Relaxed surfaces of Sc5Zr3N8 (R-3m)

Miller indices refer to the conventional cell with roughly a = 6.4 Å, c = 15.8 Å. A slab's termination, or an adsorbate's site, needn't be the most stable one. Unless it was free, the lattice is the bulk crystal's, which may come from another functional.

A (01-12) slab (16 N, 10 Sc and 6 Zr atoms), relaxed in RPBE with the first 16 atoms held:
32
Lattice="6.4639 0 0 0 6.464 0 0 0 21.8644" pbc="T T F"
Sc 6.45 0 6.338
N 1.601 1.63 6.275
N 4.865 1.634 6.269
Sc 3.244 3.232 6.338
N 1.601 4.834 6.275
N 4.865 4.83 6.269
Sc 3.242 0 6.361
Zr 6.447 3.232 6.373
N 0.01 0 8.542
N 3.23 0 8.544
Zr 1.616 1.616 8.542
Sc 4.848 1.616 8.542
N 0.002 3.232 8.541
N 3.222 3.232 8.542
Zr 1.616 4.848 8.542
Sc 4.848 4.848 8.542
Sc 0.01 0 10.806
Zr 3.194 0 10.799
Sc 0.024 3.232 10.805
Sc 3.212 3.232 10.806
N 1.606 1.62 10.865
N 4.846 1.619 10.882
N 1.606 4.844 10.865
N 4.846 4.845 10.882
Sc 1.607 1.618 13.026
Zr 4.845 1.62 12.999
Sc 1.607 4.846 13.026
Zr 4.845 4.844 12.999
N 3.248 0 13.139
N 6.432 0 13.105
N 3.252 3.232 13.105
N 6.429 3.232 13.134
